Relaxed structures from a DFT study of O on C's site in a stack of monoclinic HfO2(001) between TaC(001) electrodes

They can include metastable forms and reference structures, such as a clean host or a free molecule. Learned potentials proposed many of the starting structures, and made any amorphous part.

A periodic cell (C64Hf60O121Ta65), relaxed in r2SCAN:
310
Lattice="11.465 0 0 0.1213 11.555 0 0.0955 0.932 28.1631" pbc="T T T"
Ta 11.375 0.464 0.035
C 10.89 2.725 0.033
C 3.856 3.555 0.015
C 1.231 5.365 0.012
Ta 3.401 5.716 0.045
Ta 5.168 8.547 0.031
Ta 9.775 9.38 0.013
C 9.169 0.069 0.066
Ta 4.253 1.366 0.071
Ta 8.803 2.35 0.089
Ta 1.599 3.143 0.084
Ta 6.114 3.97 0.091
Ta 7.957 6.661 0.06
Ta 0.882 7.614 0.052
C 4.873 10.713 0.085
Ta 7.111 11.213 0.078
Ta 10.504 4.995 0.198
Ta 5.623 6.268 2.123
C 11.359 0.491 2.22
Ta 2.111 0.95 2.188
C 4.31 1.371 2.222
Ta 6.525 1.805 2.186
C 8.733 2.27 2.25
C 1.663 3.157 2.25
C 6.088 4.036 2.237
Ta 1.317 5.39 2.168
C 3.47 5.814 2.223
C 7.877 6.72 2.204
C 0.854 7.601 2.225
Ta 3.037 7.993 2.239
C 5.273 8.492 2.196
Ta 7.529 8.947 2.15
C 9.695 9.386 2.209
Ta 0.408 9.839 2.196
C 2.65 10.266 2.197
Ta 4.87 10.679 2.246
C 7.069 11.149 2.235
Ta 9.275 11.593 2.242
Ta 10.936 2.694 2.274
Ta 3.84 3.621 2.257
Ta 8.286 4.506 2.257
C 10.523 4.945 2.259
Ta 10.144 7.195 2.262
C 2.104 0.922 4.442
Ta 4.345 1.371 4.441
C 6.521 1.816 4.447
C 3.878 3.603 4.448
Ta 6.159 4.027 4.437
Ta 3.655 5.834 4.429
C 5.68 6.267 4.433
Ta 7.829 6.724 4.439
C 3.049 8.038 4.418
Ta 5.278 8.508 4.444
C 7.475 8.932 4.442
C 0.439 9.833 4.431
C 4.851 10.711 4.441
Ta 7.062 11.144 4.449
Ta 11.356 0.425 4.463
Ta 8.715 2.26 4.468
C 10.944 2.714 4.493
Ta 1.666 2.967 4.452
C 8.296 4.493 4.456
Ta 10.369 4.93 4.458
O 1.191 5.346 4.473
C 10.099 7.147 4.472
Ta 0.836 7.78 4.457
Ta 9.662 9.376 4.461
Ta 2.65 10.323 4.453
C 9.271 11.609 4.454
Ta 3.821 3.64 6.638
Ta 3.036 7.944 6.594
Ta 4.911 10.685 6.632
C 7.069 11.164 6.647
C 11.363 0.492 6.696
Ta 2.136 0.992 6.693
C 4.304 1.377 6.656
Ta 6.48 1.815 6.71
C 8.727 2.274 6.675
Ta 10.956 2.751 6.75
C 1.669 3.163 6.69
C 6.086 4.039 6.656
Ta 8.32 4.494 6.651
C 10.517 4.946 6.691
C 3.452 5.806 6.663
Ta 5.662 6.272 6.737
C 7.885 6.712 6.662
Ta 10.106 7.15 6.695
C 0.84 7.584 6.652
C 5.269 8.487 6.665
Ta 7.522 8.96 6.74
C 9.681 9.381 6.661
Ta 0.364 9.812 6.656
C 2.645 10.261 6.665
Ta 9.25 11.602 6.667
Ta 1.263 5.345 6.79
Ta 2.633 10.191 8.711
Ta 11.428 0.479 8.836
Ta 4.259 1.309 8.824
Ta 8.727 2.294 8.815
Ta 6.051 4 8.808
C 8.284 4.491 8.836
Ta 7.88 6.591 8.826
Ta 0.856 7.62 8.819
C 3.046 8.023 8.828
Ta 5.21 8.54 8.803
Ta 9.754 9.487 8.817
Ta 7.066 11.25 8.805
C 2.151 0.924 8.937
C 6.488 1.843 8.932
Ta 1.695 3.163 8.902
C 3.863 3.588 8.857
Ta 10.518 4.938 8.865
Ta 3.443 5.832 8.878
C 0.461 9.83 8.87
C 4.839 10.687 8.895
C 9.299 11.633 8.901
C 1.252 5.381 8.975
C 5.676 6.244 8.986
C 10.021 7.144 9.006
C 7.507 9.008 8.966
C 10.901 2.706 9.164
O 4.401 1.451 10.943
O 7.822 6.532 10.925
O 0.291 7.704 10.904
O 5.695 8.405 10.949
O 8.406 2.44 10.967
O 3.718 5.688 11.048
O 9.683 9.633 11.009
O 0.926 11.668 10.998
Hf 6.406 1.878 11.129
O 1.716 2.956 11.125
O 6.046 4.002 11.14
O 7.084 11.375 11.051
Hf 5.793 6.027 11.151
Hf 7.548 9.444 11.162
O 10.306 5.055 11.303
O 2.963 8.748 11.282
Hf 10.185 3.016 11.423
Hf 9.803 7.012 11.386
Hf 2.539 1.058 11.628
Hf 10.953 10.845 12.014
Hf 2.686 4.385 12.211
Hf 1.566 7.941 12.314
O 10.273 1.178 12.407
Hf 4.514 9.117 12.42
O 8.442 8.256 12.592
O 3.613 10.933 12.623
O 1.693 6.016 12.781
O 3.252 2.509 13.18
O 5.43 7.224 13.209
O 0.789 9.639 13.181
O 6.401 9.814 13.305
O 1.493 0.654 13.504
O 6.019 1.56 13.527
O 9.225 3.164 13.471
O 11.015 7.31 13.48
O 4.183 4.842 13.64
O 1.052 3.881 13.776
O 8.111 6.082 13.918
O 3.223 8.478 13.905
O 10.149 10.782 13.937
Hf 7.307 7.884 14.199
Hf 9.535 1.263 14.341
Hf 4.917 3.1 14.402
Hf 2.47 10.568 14.368
Hf 0.422 5.727 14.469
Hf 6.263 11.357 14.69
Hf 1.69 2.252 14.755
Hf 4.134 6.649 14.815
Hf 10.836 9.039 14.82
Hf 8.493 4.442 14.855
O 11.179 1.802 15.217
O 6.544 3.996 15.204
O 4.305 11.072 15.165
O 2.083 6.343 15.31
O 8.893 8.616 15.254
O 8.152 11.767 15.482
O 10.454 4.773 15.684
O 3.568 2.481 15.776
O 5.974 7.025 15.792
O 1.29 9.418 15.763
O 6.606 9.607 16.023
O 8.895 2.572 16.062
O 11.275 7.221 16.121
O 2.083 11.883 16.057
O 4.332 5.002 16.231
O 5.789 1.053 16.419
O 3.674 7.875 16.541
O 1.299 3.32 16.577
O 10.486 10.139 16.599
O 8.209 5.46 16.717
Hf 3.833 0.571 17.01
Hf 10.756 2.914 17.012
Hf 1.69 7.538 17.041
Hf 8.48 9.779 16.964
Hf 6.195 5.209 17.097
Hf 7.535 1.6 17.324
Hf 9.934 6.238 17.442
Hf 5.385 8.525 17.394
Hf 0.78 10.826 17.409
Hf 3.029 3.949 17.466
O 11.211 1.084 17.767
O 8.963 8.004 17.824
O 4.462 10.343 17.802
O 6.669 3.39 17.857
O 2.157 5.775 17.913
O 8.56 11.486 18.238
O 3.881 2.216 18.358
O 10.83 4.549 18.367
O 6.262 6.837 18.438
O 1.709 9.155 18.398
O 9.275 2.489 18.644
O 2.476 11.696 18.621
O 0.148 7.107 18.749
O 7.05 9.404 18.652
O 4.757 4.752 18.825
O 6.476 1.247 19.162
O 4.294 8.196 19.217
O 1.956 3.623 19.255
O 8.908 5.932 19.339
O 11.242 10.537 19.254
Hf 10.126 0.764 19.578
Hf 3.365 10.009 19.623
Hf 5.637 3.057 19.69
Hf 1.074 5.439 19.688
Hf 7.935 7.727 19.679
Hf 2.387 1.77 19.984
Hf 9.358 4.097 20.03
Hf 7.098 11.03 20.015
Hf 4.813 6.45 20.123
Hf 0.182 8.737 20.111
O 0.378 1.489 20.38
O 9.646 8.522 20.394
O 5.101 10.707 20.43
O 7.374 3.674 20.547
O 2.823 6.05 20.546
O 4.265 2.082 20.933
O 8.969 11.283 20.882
O 11.231 4.381 20.985
O 6.7 6.672 21.084
O 2.089 9.019 21.055
O 9.586 2.2 21.241
O 2.795 11.483 21.194
O 7.348 9.183 21.277
O 0.572 6.828 21.389
O 5.168 4.482 21.54
O 2.011 2.797 21.834
O 4.409 7.603 21.832
O 6.73 12.19 21.863
O 9.033 4.943 21.976
O 11.257 9.734 21.981
Hf 4.714 11.808 22.194
Hf 11.465 2.48 22.253
Hf 2.464 7.179 22.327
Hf 9.204 9.498 22.271
Hf 7.08 4.755 22.381
Hf 8.303 1.443 22.628
Hf 3.669 3.478 22.622
Hf 10.797 5.72 22.716
Hf 1.553 10.533 22.674
O 9.65 7.475 22.8
Hf 6.147 8.156 22.768
O 0.603 12.29 23.091
O 3.139 5.428 23.156
O 5.299 10.091 23.179
O 4.539 1.869 23.515
O 7.248 3.046 23.495
O 9.158 11.299 23.459
O 0.222 4.041 23.568
O 6.937 6.349 23.713
O 2.426 8.838 23.726
O 3.237 11.421 23.695
O 9.939 2.155 23.852
O 7.846 9.005 23.881
O 1.042 6.66 24.061
O 4.962 7.922 24.417
O 2.774 3.329 24.526
O 9.821 5.397 24.617
Hf 8.803 7.131 24.644
O 0.59 10.344 24.595
Hf 4.062 9.776 24.802
Hf 10.7 11.814 24.814
Hf 2.262 5.239 25.04
Hf 3.253 1.458 25.178
Hf 0.692 8.443 25.161
O 10.308 8.165 25.295
Hf 10.623 3.549 25.412
Hf 6.775 2.726 25.917
Hf 5.678 6.691 25.883
Hf 7.616 10.156 25.881
O 7.241 12.169 25.933
O 11.373 1.662 25.989
O 6.196 4.769 25.991
O 3.601 6.346 26.004
O 4.765 2.154 26.12
O 8.763 3.166 26.122
O 0.921 4.344 26.137
O 7.562 7.752 26.103
O 5.582 9.795 26.079
O 9.623 10.643 26.053
O 3.123 11.179 26.082
C 2.209 1.873 28.002
C 6.643 2.743 28.124
C 5.735 7.146 28.058
C 3.168 8.971 28.078
C 7.599 9.911 28.076
C 0.551 10.771 28.075
C 8.417 5.44 28.151
C 10.19 8.095 28.158
Ta 2.726 11.221 28.155
